Relaxed structures: amorphous SiO2/HfO2 with an oxide layer of 75% Sm and 25% Bi

Each slab has the added oxide between SiO2 below and HfO2 above. Learned potentials melted, quenched and relaxed it. DFT then relaxed only its middle, for up to 12 steps.

A slab (Bi2Hf24O108Si24Sm6), relaxed in r2SCAN:
164
Lattice="10.5 0 0 0 10.5 0 0 0 29" pbc="T T F"
O 2.17 0.05 5.047
O 9.89 1.242 5.006
O 4.675 0.869 5.072
O 7.197 1.579 5.249
O 4.207 8.718 5.409
O 5.341 3.475 5.527
Si 0.76 0.581 5.7
Si 3.661 10.243 5.677
Si 5.706 1.906 5.792
O 4.379 6.017 5.786
O 2.787 3.875 5.889
Si 8.631 1.666 6
Si 4.265 4.461 6.241
Si 4.683 7.5 6.399
O 0.191 9.733 6.406
O 1.183 1.843 6.625
O 8.65 3.185 6.589
O 0.354 4.46 6.557
O 6.298 7.531 6.661
Si 1.56 3.396 6.836
O 8.454 5.859 6.964
O 8.646 0.603 7.242
Si 9.352 4.511 7.193
O 3.704 10.429 7.302
O 5.608 1.663 7.409
Si 7.62 7.162 7.548
O 8.622 8.437 7.545
Si 9.533 9.768 7.549
O 3.813 7.754 7.755
O 4.452 4.374 7.866
Si 4.726 0.668 8.332
O 2.054 3.38 8.382
O 9.582 4.357 8.789
Si 3.224 4.367 8.947
O 10.184 10.015 8.996
O 2.679 5.865 9.136
O 7.406 6.811 9.093
O 3.65 1.482 9.265
Si 3.468 7.27 9.269
O 5.503 10.307 9.505
O 2.389 8.357 9.793
O 4.678 7.172 10.342
O 3.726 3.829 10.378
Si 9.486 4.23 10.38
Si 8.213 6.958 10.503
O 9.512 7.944 10.468
Si 9.926 9.504 10.487
Si 3.625 2.258 10.694
O 0.515 3.999 10.886
O 8.597 3.022 11.047
O 8.894 5.587 10.976
Si 5.115 0.038 11.103
O 8.714 10.258 11.23
Si 2.281 8.988 11.266
O 0.804 9.733 11.329
O 4.91 1.617 11.448
O 2.233 2.048 11.523
O 6.064 5.094 11.538
O 7.076 7.514 11.481
O 3.675 9.853 11.501
Si 5.659 6.624 11.576
Si 1.132 3.1 12.067
O 6.21 9.979 12.151
O 2.221 8.032 12.533
Si 8.718 2.613 12.621
Si 7.786 10.235 12.572
O 10.36 2.37 12.83
O 7.868 1.304 13.055
O 5.127 6.902 13.082
O 1.729 4.084 13.213
O 8.332 3.698 13.748
Sm 6.079 4.706 13.786
Sm 0.227 8.332 13.788
O 8.312 9.352 13.792
O 4.287 3.488 13.879
Sm 3.96 8.738 13.992
O 9.697 6.385 14.214
Si 2.859 3.804 14.444
O 0.356 10.436 14.57
O 3.438 0.187 14.838
Sm 10.383 3.79 15.029
O 2.019 2.644 15.22
O 1.983 8.162 15.168
O 2.677 5.144 15.346
Hf 1.787 0.658 15.655
Sm 8.823 0.054 15.875
Bi 8.618 6.756 15.946
O 4.502 7.849 15.949
O 6 5.022 16.032
O 9.82 8.543 16.227
O 10.191 1.857 16.29
Hf 2.789 6.849 16.329
O 10.009 5.28 16.555
O 1.483 0.065 17.634
O 7.07 10.236 17.563
Hf 5.355 5.153 17.844
O 1.41 6.967 17.875
O 3.942 3.616 17.999
Sm 5.407 8.648 18.042
O 1.272 3.559 18.13
O 3.922 6.673 18.078
O 4.104 10.493 18.122
Bi 5.342 1.789 18.183
O 9.539 10.471 18.152
O 9.291 3.407 18.288
O 9.384 7.017 18.305
Hf 0.126 8.694 18.284
Hf 0.146 1.803 18.38
O 6.642 6.628 18.414
Hf 10.491 5.143 18.534
O 6.492 3.917 18.849
Hf 8.01 10.392 19.544
Hf 2.755 3.548 19.631
Hf 2.791 10.459 19.614
O 6.874 1.529 19.73
Hf 2.755 6.94 19.729
O 1.578 8.784 19.674
O 1.636 1.657 19.767
Hf 8.033 3.255 19.787
Hf 8.002 7.132 19.757
O 1.477 5.309 19.941
O 6.866 8.793 19.862
O 9.401 1.633 20.125
O 4.129 1.8 20.061
O 9.066 5.199 20.128
O 4.056 8.637 20.102
O 9.415 8.739 20.083
O 4.052 5.223 20.18
O 8.195 3.446 21.798
O 2.944 3.452 21.802
O 2.937 6.961 21.806
O 8.189 6.956 21.799
O 2.935 10.459 21.803
O 8.185 10.457 21.797
O 0.222 3.454 21.99
O 5.472 3.454 21.99
O 0.215 6.956 21.997
O 5.464 6.957 22
O 0.213 10.457 21.997
O 5.463 10.455 21.999
Hf 4.35 1.706 22.286
Hf 9.601 1.706 22.283
Hf 4.355 5.203 22.287
Hf 9.606 5.202 22.281
Hf 4.348 8.707 22.291
Hf 9.6 8.707 22.283
Hf 1.688 3.454 23.385
Hf 6.939 3.451 23.381
Hf 1.686 6.956 23.388
Hf 6.939 6.954 23.384
Hf 1.684 10.457 23.387
Hf 6.936 10.454 23.384
O 8.233 5.2 23.75
O 0.536 1.709 23.812
O 2.979 1.706 23.76
O 5.788 1.707 23.811
O 8.229 1.701 23.756
O 0.542 5.203 23.811
O 2.982 5.205 23.756
O 5.794 5.202 23.811
O 0.536 8.706 23.811
O 2.977 8.711 23.763
O 5.789 8.705 23.814
O 8.229 8.706 23.754

A slab (Bi2Hf24O108Si24Sm6), relaxed in r2SCAN:
164
Lattice="10.5 0 0 0 10.5 0 0 0 29" pbc="T T F"
O 2.688 8.373 5.005
O 5.634 8.903 5.044
O 8.114 7.74 5.102
O 8.917 5.226 5.337
O 0.233 7.231 5.326
O 9.83 2.774 5.549
O 2.514 5.866 5.675
Si 4.132 8.754 5.707
O 1.936 1.716 5.825
O 7.098 3.295 5.753
Si 9.237 6.753 5.765
Si 7.04 8.724 5.849
Si 1.753 7.309 5.852
O 4.581 2.198 6.014
O 4.945 4.82 5.995
Si 8.638 3.799 6.05
O 7.721 10.191 6.068
O 3.812 10.216 6.314
O 10.269 0.332 6.421
Si 0.407 1.832 6.376
Si 5.612 3.394 6.418
Si 3.354 1.25 6.526
Si 3.883 5.871 6.57
O 4.424 7.41 6.595
Si 8.854 0.055 7.18
O 9.16 6.843 7.388
O 6.888 8.104 7.37
O 1.863 7.658 7.472
O 8.757 3.938 7.677
O 0.353 2.418 7.915
O 8.46 1.379 8.03
O 5.71 3.415 8.023
O 3.043 1.366 8.094
O 3.432 5.638 8.125
Si 8.254 7.881 8.242
O 9.001 9.326 8.225
Si 9.342 2.672 8.508
Si 2.546 6.866 8.75
Si 5.342 3.9 9.498
O 5.766 5.477 9.524
O 3.663 7.819 9.499
Si 3.275 1.742 9.668
O 7.838 7.318 9.673
O 3.837 3.331 9.773
O 1.441 6.537 9.892
O 9.158 2.887 10.056
O 4.551 0.917 10.313
Si 6.736 6.424 10.426
O 2.029 1.478 10.625
O 6.221 3.351 10.798
Si 4.163 7.792 11.048
O 5.71 7.348 11.25
O 7.628 5.483 11.411
Si 1.522 7.081 11.467
Si 9.578 2.542 11.565
O 1.109 8.593 11.7
O 4.067 9.25 11.695
Si 4.756 0.207 11.777
O 3.126 6.834 11.848
O 0.289 3.536 11.857
O 9.756 1.031 11.991
Si 7.12 4.063 11.955
O 6.241 0.328 12.298
Sm 1.335 0.203 12.362
O 0.668 6.072 12.412
O 8.254 3.024 12.456
Bi 4.096 3.076 12.731
O 3.702 0.876 12.904
Si 0.82 4.571 12.959
O 2.364 4.161 13.283
O 6.221 4.315 13.299
Sm 7.859 0.771 13.784
O 1.176 1.49 14.449
O 0.211 4.288 14.405
O 9.7 10.2 14.635
O 4.104 2.885 14.745
O 8.191 5.534 14.698
Si 6.659 4.99 14.79
O 5.51 6.013 15.213
O 9.148 2.106 15.286
O 6.322 0.745 15.397
Si 10.409 0.967 15.398
Hf 2.19 3.468 15.377
Sm 4.105 0.484 15.574
O 3.893 8.731 15.625
O 6.931 3.853 15.914
Hf 9.259 4.082 15.907
Bi 9.394 7.62 15.928
O 2.545 5.416 15.968
Hf 3.958 6.916 16.206
O 2.765 1.93 16.576
O 0.669 8.38 16.557
O 10.137 5.789 16.667
O 0.656 3.492 16.79
O 0.282 0.829 16.947
Sm 6.792 1.926 17.313
O 5.264 7.054 17.764
O 8.027 0.161 17.95
O 8.489 3.649 17.85
Hf 1.363 5.392 17.917
O 8.195 7.385 17.85
O 5.051 0.402 17.999
O 2.757 7.149 17.971
O 2.8 3.902 18.124
Sm 6.486 9.038 18.136
Hf 1.506 2.057 18.153
Sm 6.713 5.276 18.217
O 2.311 0.034 18.314
Hf 1.351 8.737 18.36
O 5.562 3.352 18.556
O 0.441 6.884 19.013
O 0.499 4.183 19.246
O 10.399 1.714 19.492
O 10.274 9.205 19.456
Hf 3.824 0.035 19.604
Hf 9.012 0.273 19.644
Hf 9.276 3.503 19.709
Hf 3.999 3.868 19.68
Hf 4.036 7.122 19.678
Hf 9.166 7.36 19.677
O 5.077 8.902 19.799
O 5.268 5.546 19.908
O 2.974 1.966 20
O 8.235 5.457 20.007
O 2.717 5.532 20.146
O 2.61 8.819 20.137
O 7.84 8.942 20.129
O 7.871 1.951 20.16
O 3.852 0.194 21.794
O 9.101 0.196 21.793
O 3.847 3.704 21.792
O 9.098 3.696 21.794
O 3.853 7.196 21.792
O 9.102 7.199 21.791
O 1.326 0.198 21.989
O 6.576 0.197 21.985
O 1.322 3.697 21.989
O 6.572 3.698 21.988
O 1.328 7.199 21.983
O 6.577 7.199 21.991
Hf 2.438 1.948 22.278
Hf 7.69 1.948 22.278
Hf 2.441 5.449 22.276
Hf 7.689 5.448 22.277
Hf 2.445 8.949 22.277
Hf 7.694 8.948 22.279
Hf 5.109 0.196 23.376
Hf 10.356 0.195 23.377
Hf 5.102 3.698 23.375
Hf 10.352 3.696 23.378
Hf 5.106 7.197 23.377
Hf 10.359 7.198 23.373
O 3.812 1.953 23.747
O 9.062 5.451 23.748
O 1.002 1.947 23.805
O 6.252 1.946 23.801
O 9.061 1.948 23.75
O 1.003 5.448 23.799
O 6.251 5.446 23.802
O 3.809 5.451 23.752
O 1.009 8.946 23.8
O 3.818 8.947 23.752
O 6.259 8.949 23.803
O 9.068 8.949 23.751

A slab (Bi2Hf24O108Si24Sm6), relaxed in r2SCAN:
164
Lattice="10.5 0 0 0 10.5 0 0 0 30" pbc="T T F"
O 8.064 9.692 5.428
O 6.904 7.275 5.67
O 8.141 2.042 5.87
O 1.685 6.778 5.939
O 9.667 7.594 5.944
O 1.143 9.414 5.933
O 4.306 6.373 6.066
Si 8.178 8.204 6.133
O 1.596 1.596 6.247
O 2.412 4.269 6.307
Si 8.206 0.493 6.423
Si 0.683 7.931 6.467
O 10.346 3.455 6.622
Si 2.838 5.842 6.593
Si 5.647 7.048 6.722
Si 0.858 0.258 6.815
O 9.749 0.4 6.937
Si 1.409 3.101 6.88
Si 8.802 3.103 6.946
O 8.108 4.556 7.121
O 6.993 0.261 7.518
O 5.395 8.51 7.451
O 7.948 8.412 7.754
O 6.148 6.028 7.87
O 0.767 7.976 8.097
O 2.857 6.079 8.187
Si 6.639 9.309 8.186
O 8.52 2.298 8.343
O 1.36 10.481 8.338
Si 7.375 5.182 8.438
O 1.627 2.932 8.467
Si 0.899 9.18 9.188
O 8.559 5.874 9.321
O 6.852 3.969 9.372
O 3.976 1.628 9.616
Si 2.77 2.761 9.644
Si 7.785 2.7 9.747
O 3.626 4.144 9.668
Si 3.045 5.66 9.702
O 6.326 9.4 9.733
O 9.919 9.593 9.839
O 6.622 1.686 10.2
O 1.558 5.553 10.35
O 1.732 8.567 10.394
O 3.985 6.661 10.549
O 6.534 6.53 10.617
Si 5.121 1.662 10.796
Si 8.11 6.307 10.821
O 8.811 2.911 11.007
O 2.148 2.523 11.169
O 8.951 7.578 11.254
Si 9.312 9.149 11.282
Si 6.344 9.643 11.326
Si 5.261 6.845 11.541
O 5.302 0.331 11.723
O 7.914 9.887 11.721
O 4.654 2.809 11.883
O 8.232 5.216 11.994
Si 1.377 5.413 11.95
O 5.596 8.386 12.021
Si 1.448 8.46 12.009
Si 9.13 3.91 12.281
O 0.171 4.411 12.294
O 0.052 9.269 12.33
Si 3.088 3.077 12.399
O 2.748 4.684 12.498
O 1.239 6.909 12.521
O 2.784 9.072 12.556
O 5.107 6.06 12.903
O 8.82 3.311 13.741
O 3.177 2.705 13.968
Bi 3.93 8.517 14.165
Sm 4.612 4.703 14.5
O 3.517 0.027 14.56
Bi 5.18 1.234 14.788
O 6.134 9.915 14.822
O 6.71 3.948 15.242
O 1.94 8.324 15.202
Si 8.259 3.344 15.303
O 2.547 5 15.437
O 6.808 6.869 15.6
O 8.339 1.871 15.927
O 8.883 4.535 16.301
O 0.856 1.284 16.411
Sm 2.205 2.973 16.351
Sm 2.278 10.128 16.464
Sm 2.19 6.714 16.607
Sm 6.603 8.831 16.585
O 4.071 1.411 16.697
O 4.924 4.91 16.814
Hf 6.959 5.451 16.78
O 4.183 8.299 16.828
Sm 9.525 1.239 17.754
O 8.394 9.542 17.925
O 0.651 3.408 18.222
O 8.447 6.448 18.238
O 0.557 6.578 18.344
O 0.575 9.66 18.318
O 3.205 3.099 18.439
O 5.918 6.594 18.435
O 8.473 3.152 18.472
O 5.729 9.996 18.483
O 3.282 6.48 18.607
O 3.197 10.078 18.587
O 5.745 3.008 18.669
Hf 9.636 4.731 18.697
Hf 4.429 1.338 18.804
Hf 4.453 4.727 18.846
Hf 9.678 8.198 18.792
Hf 4.322 8.308 18.888
O 8.18 1.105 19.9
Hf 7.201 2.907 20.033
Hf 1.718 3.028 19.988
Hf 7.064 10.005 20.028
Hf 1.693 10.108 20.03
Hf 1.797 6.484 20.086
Hf 7.094 6.505 20.085
O 2.948 1.36 20.217
O 8.203 4.808 20.248
O 8.209 8.259 20.21
O 2.888 4.738 20.3
O 2.825 8.284 20.275
O 0.449 1.293 20.381
O 0.336 4.808 20.428
O 5.687 1.195 20.493
O 5.646 4.896 20.483
O 0.325 8.237 20.485
O 5.644 8.241 20.489
O 1.523 3.027 22.14
O 6.779 3.024 22.148
O 1.528 6.523 22.14
O 6.779 6.517 22.145
O 1.523 10.02 22.139
O 6.773 10.026 22.147
O 4.249 3.023 22.333
O 9.499 3.027 22.344
O 4.251 6.523 22.341
O 9.5 6.526 22.337
O 4.247 10.026 22.342
O 9.493 10.023 22.331
Hf 0.109 1.273 22.62
Hf 5.364 1.275 22.631
Hf 0.114 4.777 22.625
Hf 5.366 4.772 22.628
Hf 0.113 8.277 22.621
Hf 5.362 8.274 22.628
Hf 2.776 3.022 23.724
Hf 8.027 3.024 23.735
Hf 2.775 6.522 23.727
Hf 8.029 6.523 23.729
Hf 2.773 10.023 23.726
Hf 8.027 10.022 23.728
O 1.476 1.273 24.092
O 6.729 1.277 24.107
O 9.171 1.269 24.148
O 1.478 4.778 24.102
O 3.92 4.769 24.147
O 6.73 4.773 24.106
O 1.48 8.275 24.096
O 6.732 8.273 24.098
O 9.174 8.276 24.149
O 3.918 1.278 24.152
O 9.173 4.778 24.153
O 3.921 8.272 24.152

A slab (Bi2Hf24O108Si24Sm6), relaxed in r2SCAN:
164
Lattice="10.5 0 0 0 10.5 0 0 0 30" pbc="T T F"
O 3.106 8.949 5.47
O 0.48 10.253 5.5
O 5.95 8.423 5.622
O 4.925 0.256 5.951
Si 4.584 9.181 6.148
O 8.492 9.428 6.058
O 8.967 1.576 6.2
Si 1.683 9.349 6.194
O 7.892 6.78 6.297
Si 9.61 0.079 6.378
Si 7.364 8.308 6.466
O 0.907 7.991 6.587
O 6.48 2.259 6.714
O 8.209 4.13 6.89
O 10.202 5.732 7.009
Si 8.014 2.541 7.122
Si 5.309 1.259 7.155
Si 8.597 5.654 7.24
O 3.987 2.076 7.524
O 2.145 10.183 7.505
Si 0.682 6.831 7.665
O 4.511 8.769 7.742
O 10.131 0.107 7.935
O 2.105 6.207 8.037
O 7.072 8.589 8.049
O 5.833 0.377 8.418
Si 1.116 0.447 8.499
O 1.533 2.036 8.484
O 8.243 2.182 8.694
Si 3.064 2.583 8.722
Si 5.747 9.278 8.688
O 3.358 4.165 8.789
O 8.265 6.064 8.79
O 0.012 7.313 9.07
Si 2.675 5.5 9.357
Si 9.046 7.142 9.799
O 3.878 6.439 9.987
O 1.165 10.291 9.963
O 5.607 8.51 10.073
O 3.563 1.911 10.167
Si 8.08 2.358 10.26
O 8.564 8.64 10.292
O 7.18 3.731 10.428
O 1.608 5.23 10.539
O 7.605 0.852 10.721
Si 5.088 7.125 10.778
O 9.446 2.73 11.052
O 8.819 6.168 11.091
O 6.243 6.044 11.151
Si 7.563 5.09 11.285
Si 8.274 9.958 11.262
Si 0.888 10.386 11.562
Si 3.503 1.368 11.73
O 9.753 10.402 11.791
O 4.471 0.009 11.883
O 1.889 1.098 12.033
Si 1.442 5.34 12.175
O 4.696 7.865 12.182
O 7.048 9.413 12.283
O 1.447 9.13 12.372
Si 9.482 3.417 12.54
O 0.77 6.727 12.612
Si 5.357 9.374 12.638
O 0.4 4.181 12.659
O 8.153 4.409 12.655
O 4.048 2.365 12.865
O 2.84 5.19 12.946
Si 0.906 8.091 13.509
O 9.351 2.293 13.642
O 9.986 8.417 14.119
O 6.25 6.19 14.236
Sm 4.088 6.642 14.231
Sm 7.867 7.782 14.153
O 5.322 9.123 14.21
Bi 3.013 3.225 14.533
O 2.065 7.948 14.649
Si 9.056 2.169 15.265
O 8.517 5.819 15.313
O 4.556 4.466 15.35
O 8.808 0.658 15.616
O 7.778 3.144 15.562
Hf 6.713 4.797 15.608
O 10.47 2.785 15.921
Bi 10.4 5.422 15.974
O 7.597 8.529 16.072
O 2.998 1.962 16.296
O 3.931 7.242 16.39
Sm 5.505 9.02 16.618
O 0.97 10.154 16.705
Hf 2.182 8.461 16.766
O 0.261 7.384 16.945
Sm 9.272 9.574 17.071
Hf 1.013 1.569 17.262
O 3.446 9.882 17.435
O 6.558 5.355 17.516
O 5.883 0.405 17.81
O 9.686 4.977 17.902
Hf 4.082 1.45 18.021
O 9.845 1.342 18.24
Sm 3.962 5.576 18.155
O 4.904 3.257 18.462
O 1.903 4.749 18.531
O 2.349 7.347 18.456
O 6.007 8.089 18.591
O 2.212 1.963 18.85
Hf 7.923 5.143 18.976
Hf 0.416 6.432 18.966
O 8.329 9.843 19.107
O 8.936 6.888 19.469
O 7.623 3.282 19.698
Hf 6.229 10.13 19.683
O 0.435 8.311 19.818
O 4.72 1.131 20.007
Hf 9.172 1.683 20.105
Hf 1.836 3.738 20.292
Hf 5.555 2.881 20.42
O 3.961 6.39 20.413
Hf 5.762 7.349 20.41
O 0.063 2.98 20.477
Sm 2.57 8.306 20.514
O 4.58 9.123 20.464
Hf 9.154 8.814 20.601
O 6.9 5.665 20.668
O 7.258 0.963 20.843
O 3.812 3.693 20.842
O 0.755 5.583 20.75
O 10.331 0.165 20.858
O 7.159 8.69 21.024
O 2.053 1.913 22.449
O 5.554 1.912 22.453
O 9.054 1.913 22.452
O 2.055 7.165 22.458
O 5.554 7.16 22.455
O 9.057 7.165 22.455
O 2.057 4.637 22.647
O 5.556 4.634 22.649
O 5.557 9.884 22.647
O 9.055 9.885 22.649
O 9.057 4.637 22.652
O 2.057 9.885 22.65
Hf 0.305 0.5 22.933
Hf 3.808 0.498 22.932
Hf 7.307 0.5 22.936
Hf 7.307 5.749 22.937
Hf 0.306 5.752 22.94
Hf 3.807 5.751 22.938
Hf 2.056 3.162 24.035
Hf 5.555 3.162 24.038
Hf 9.056 3.162 24.038
Hf 2.055 8.414 24.043
Hf 5.556 8.413 24.039
Hf 9.055 8.414 24.04
O 0.306 1.867 24.405
O 3.806 1.866 24.403
O 7.307 1.866 24.41
O 0.305 7.119 24.414
O 3.808 7.117 24.411
O 7.306 7.117 24.408
O 0.309 4.307 24.462
O 3.806 4.308 24.463
O 7.305 4.308 24.464
O 0.305 9.561 24.462
O 3.807 9.559 24.463
O 7.304 9.559 24.463

A slab (Bi2Hf24O108Si24Sm6), relaxed in r2SCAN:
164
Lattice="10.5 0 0 0 10.5 0 0 0 30" pbc="T T F"
O 5.563 3.87 5.495
O 8.309 4.967 5.509
O 2.836 3.386 5.729
O 0.028 6.51 5.769
O 0.514 9.245 5.885
O 0.252 3.848 5.993
O 1.137 1.319 6.187
Si 7.028 4.199 6.197
Si 9.777 5.136 6.231
O 6.629 0.207 6.389
O 9.182 0.542 6.408
O 7.637 2.713 6.405
Si 4.324 3.213 6.371
O 4.456 1.588 6.5
Si 1.472 2.885 6.466
O 4.326 9.26 6.549
Si 0.607 7.782 6.599
Si 0.201 0.11 6.72
Si 5.103 0.162 6.941
Si 7.81 1.194 6.905
O 2.194 7.564 6.917
O 6.644 5.121 7.492
Si 3.623 8.075 7.488
O 4.559 6.758 7.701
O 4.365 4.037 7.794
O 9.522 5.233 7.818
O 10.154 7.907 7.922
O 1.792 2.909 8.057
Si 5.218 5.362 8.26
O 0.399 10.289 8.341
O 5.194 0.178 8.549
O 7.838 1.337 8.507
O 3.38 8.829 8.913
Si 10.381 8.952 9.154
Si 9.498 4.922 9.367
Si 1.819 3.658 9.543
O 8.544 3.662 9.588
Si 4.251 9.936 9.688
O 0.542 4.621 9.78
O 5.56 5.271 9.805
Si 8.002 2.177 9.877
O 8.958 8.845 9.984
O 3.038 4.661 10.109
O 8.978 6.182 10.189
O 1.035 8.454 10.169
O 3.217 0.356 10.513
O 6.53 2.358 10.567
O 1.741 2.467 10.581
O 5.157 9.094 10.73
O 8.992 1.511 10.92
Si 4.396 5.076 10.902
Si 8.623 7.564 10.968
O 7.044 7.427 11.333
Si 2.039 1.094 11.359
O 0.629 0.341 11.604
O 4.418 6.571 11.584
Si 5.519 7.832 11.651
O 4.855 3.913 11.948
Bi 1.136 7.327 11.908
Si 5.999 2.71 12.037
Si 9.769 0.993 12.271
O 9.573 7.562 12.28
O 5.36 1.363 12.737
O 2.537 1.488 12.828
O 8.823 10.414 12.982
O 7.045 3.176 13.18
O 5.436 8.32 13.177
O 1.933 8.606 13.338
O 10.007 2.201 13.364
Hf 3.929 1.678 14.146
Sm 7.288 0.766 14.251
O 3.676 3.646 14.612
Si 5.669 7.926 14.722
Sm 6.048 4.255 14.935
Sm 10.079 3.709 14.995
O 6.465 6.542 15.001
O 6.499 9.236 15.268
O 3.411 0.296 15.422
O 4.177 7.883 15.415
Bi 2.146 9.004 15.365
O 5.528 1.996 15.475
O 1.656 4.766 15.698
O 8.023 4.037 15.899
Si 3.12 4.119 16.068
O 10.097 5.976 16.342
O 7.933 0.681 16.377
O 4.19 5.184 16.676
O 2.112 7.042 16.754
O 10.445 2.67 16.874
Si 1.088 5.819 16.89
O 2.787 2.85 17.013
Sm 8.001 6.3 17.1
Hf 7.164 9.521 17.18
Sm 4.391 1.227 17.423
Hf 4.146 7.231 17.434
O 6.095 7.648 17.548
Sm 8.19 2.544 17.741
O 8.722 8.524 17.671
O 3.731 9.182 17.791
O 5.881 3.056 18.197
O 1.248 5.003 18.32
O 1.01 8.869 18.303
O 6.131 0.077 18.504
Hf 1.114 2.73 18.534
O 7.924 4.829 18.668
O 2.543 0.816 18.935
O 9.564 0.494 18.952
O 9.779 3.184 19.415
O 3.204 7.066 19.371
Hf 9.914 8.941 19.363
Hf 2.572 9.146 19.448
O 2.736 3.373 19.66
O 9.556 6.994 19.66
Hf 6.117 3.676 20.044
O 7.469 2.023 20.227
Hf 9.412 5.139 20.207
Hf 2.646 5.289 20.284
Hf 6.188 0.378 20.472
O 4.915 2.044 20.536
Hf 9.446 1.427 20.632
O 0.923 1.858 20.644
Hf 2.932 1.585 20.746
O 0.916 9.451 20.817
O 4.19 10.029 20.794
O 4.498 4.712 20.869
O 7.979 9.961 20.883
O 0.839 4.813 20.98
O 7.754 4.495 21.059
O 2.618 0.574 22.559
O 6.123 0.571 22.558
O 9.621 0.575 22.559
O 2.627 5.824 22.572
O 6.126 5.823 22.572
O 9.628 5.828 22.578
O 2.622 3.297 22.763
O 6.125 3.296 22.761
O 9.624 3.3 22.767
O 2.626 8.544 22.756
O 6.124 8.542 22.756
O 9.625 8.547 22.764
Hf 0.876 9.662 23.04
Hf 4.375 9.661 23.038
Hf 7.873 9.66 23.042
Hf 0.875 4.415 23.06
Hf 4.374 4.412 23.052
Hf 7.874 4.415 23.057
Hf 2.621 1.822 24.147
Hf 6.122 1.822 24.145
Hf 9.621 1.822 24.148
Hf 2.628 7.078 24.154
Hf 6.125 7.076 24.155
Hf 9.627 7.079 24.16
O 0.87 0.527 24.515
O 4.373 0.529 24.51
O 7.871 0.528 24.515
O 0.882 5.781 24.535
O 4.378 5.781 24.527
O 7.875 5.781 24.532
O 0.872 2.969 24.581
O 4.372 2.97 24.576
O 7.871 2.969 24.58
O 0.879 8.225 24.574
O 4.376 8.226 24.575
O 7.873 8.224 24.576

A slab (Bi2Hf24O108Si24Sm6), relaxed in r2SCAN:
164
Lattice="10.5 0 0 0 10.5 0 0 0 29" pbc="T T F"
O 8.124 0.929 5.05
O 7.974 6.078 5.194
O 0.269 1.223 5.322
O 9.106 3.44 5.251
O 7.489 8.835 5.267
O 5.513 0.102 5.364
Si 9.298 1.867 5.688
Si 7.098 10.354 5.712
O 2.879 0.58 5.863
Si 7.268 7.373 5.948
O 4.642 2.486 5.955
Si 8.251 4.642 5.973
O 5.643 7.14 5.988
O 1.047 9.253 6.127
Si 1.318 0.357 6.243
Si 4.408 0.924 6.247
O 6.774 4.021 6.173
O 4.247 4.987 6.21
O 2.831 7.26 6.306
Si 5.257 3.793 6.642
Si 4.265 6.544 6.63
Si 1.547 7.996 7.033
O 7.22 0.104 7.324
O 9.171 1.807 7.309
O 0.276 7.023 7.316
O 9.016 5.047 7.362
O 8.074 7.434 7.381
O 4.71 0.629 7.837
O 1.049 0.831 7.78
Si 9.333 6.546 7.936
O 5.75 8.758 8.14
O 5.366 3.629 8.254
O 4.401 6.579 8.252
O 2.059 8.61 8.441
Si 6.03 10.327 8.378
Si 10.263 1.562 8.461
O 2.837 3.448 8.814
O 0.257 2.976 9.065
Si 5.186 7.636 9.151
Si 4.312 3.675 9.472
O 9.416 6.567 9.542
O 9.635 0.675 9.647
O 6.539 0.3 9.792
Si 1.635 3.069 9.901
O 6.24 6.837 10.019
Si 2.55 8.475 9.983
O 4.173 8.447 10.123
O 4.091 5.04 10.351
O 4.687 2.505 10.537
O 2.142 6.999 10.568
O 1.779 1.679 10.726
O 10.127 8.845 10.658
O 1.603 4.37 10.898
Si 9.449 7.397 10.916
Si 9.716 10.373 11.027
Si 7.103 0.982 11.139
Si 2.717 5.534 11.103
O 2.271 9.639 11.093
O 7.561 2.481 11.247
O 7.993 7.717 11.535
Si 6.651 6.784 11.585
O 8.229 10.413 11.7
Si 1.958 0.547 12.008
O 7.032 5.297 11.989
Si 4.752 1.996 12.072
O 10.237 6.614 12.089
O 0.215 0.426 12.184
O 5.831 0.74 12.176
O 3.317 1.464 12.563
O 3.107 5.773 12.633
O 5.667 7.585 12.584
O 5.292 3.126 13.096
Sm 3.435 8.093 13.14
Bi 7.468 3.698 13.206
O 2.07 10.326 13.522
Si 10.059 6.925 13.683
Sm 6.886 9.354 13.76
O 8.982 8.127 14.074
O 0.963 7.649 14.171
O 4.713 9.729 14.178
Sm 4.299 4.858 14.411
O 9.588 5.642 14.526
Sm 10.485 9.902 14.511
O 8.346 0.449 14.576
O 6.48 4.924 14.794
O 3.771 6.942 14.916
Bi 3.468 0.404 15.238
Sm 7.811 6.341 15.758
O 6.566 8.306 15.787
O 2.694 4.475 15.918
O 9.557 2.945 16.05
Sm 1.931 6.721 16.022
O 2.343 9.34 16.122
Hf 8.423 1.366 16.341
O 6.685 2.338 16.56
O 10.057 10.299 16.624
O 4.616 10.204 17.618
O 7.883 4.907 17.678
O 4.705 4.971 17.727
O 0.92 5.351 17.693
O 8.217 7.621 17.684
O 4.321 7.657 17.695
Hf 6.185 8.744 17.678
O 7.711 10.25 17.696
Hf 10.021 3.678 17.843
Hf 2.723 3.863 17.854
O 0.973 8.053 17.874
Hf 6.17 3.572 18.05
O 4.137 2.463 18.147
O 1.182 2.691 18.052
Hf 9.634 8.997 18.144
Hf 2.873 8.966 18.16
O 8.799 2.198 18.426
O 6.285 7.365 19.239
Hf 4.592 0.886 19.325
Hf 8.032 6.193 19.328
Hf 4.531 6.262 19.304
Hf 0.943 6.429 19.431
Hf 7.854 0.824 19.452
O 6.273 2.141 19.481
O 2.747 7.423 19.577
O 9.71 7.414 19.65
O 9.739 4.829 19.711
O 2.767 4.864 19.674
O 9.516 10.115 19.747
O 2.919 10.235 19.684
O 6.276 4.878 19.805
O 6.166 10.06 19.77
O 0.983 0.767 21.454
O 4.483 0.774 21.45
O 7.983 0.774 21.452
O 0.987 6.017 21.457
O 4.484 6.026 21.455
O 7.983 6.027 21.457
O 0.985 3.491 21.648
O 7.987 3.501 21.645
O 0.984 8.741 21.639
O 4.484 3.499 21.651
O 4.485 8.748 21.652
O 7.983 8.748 21.651
Hf 2.734 4.613 21.94
Hf 6.235 4.617 21.936
Hf 9.738 4.615 21.939
Hf 2.733 9.861 21.932
Hf 6.233 9.865 21.938
Hf 9.735 9.864 21.933
Hf 0.983 2.024 23.039
Hf 4.483 2.026 23.036
Hf 7.984 2.03 23.035
Hf 0.984 7.279 23.037
Hf 4.483 7.277 23.041
Hf 7.983 7.28 23.042
O 2.732 0.732 23.404
O 6.231 0.737 23.407
O 9.733 0.734 23.405
O 2.737 5.984 23.411
O 6.232 5.986 23.41
O 9.734 5.986 23.41
O 2.732 3.173 23.468
O 6.236 3.177 23.46
O 9.734 3.176 23.465
O 2.729 8.426 23.463
O 6.234 8.428 23.469
O 9.738 8.428 23.462
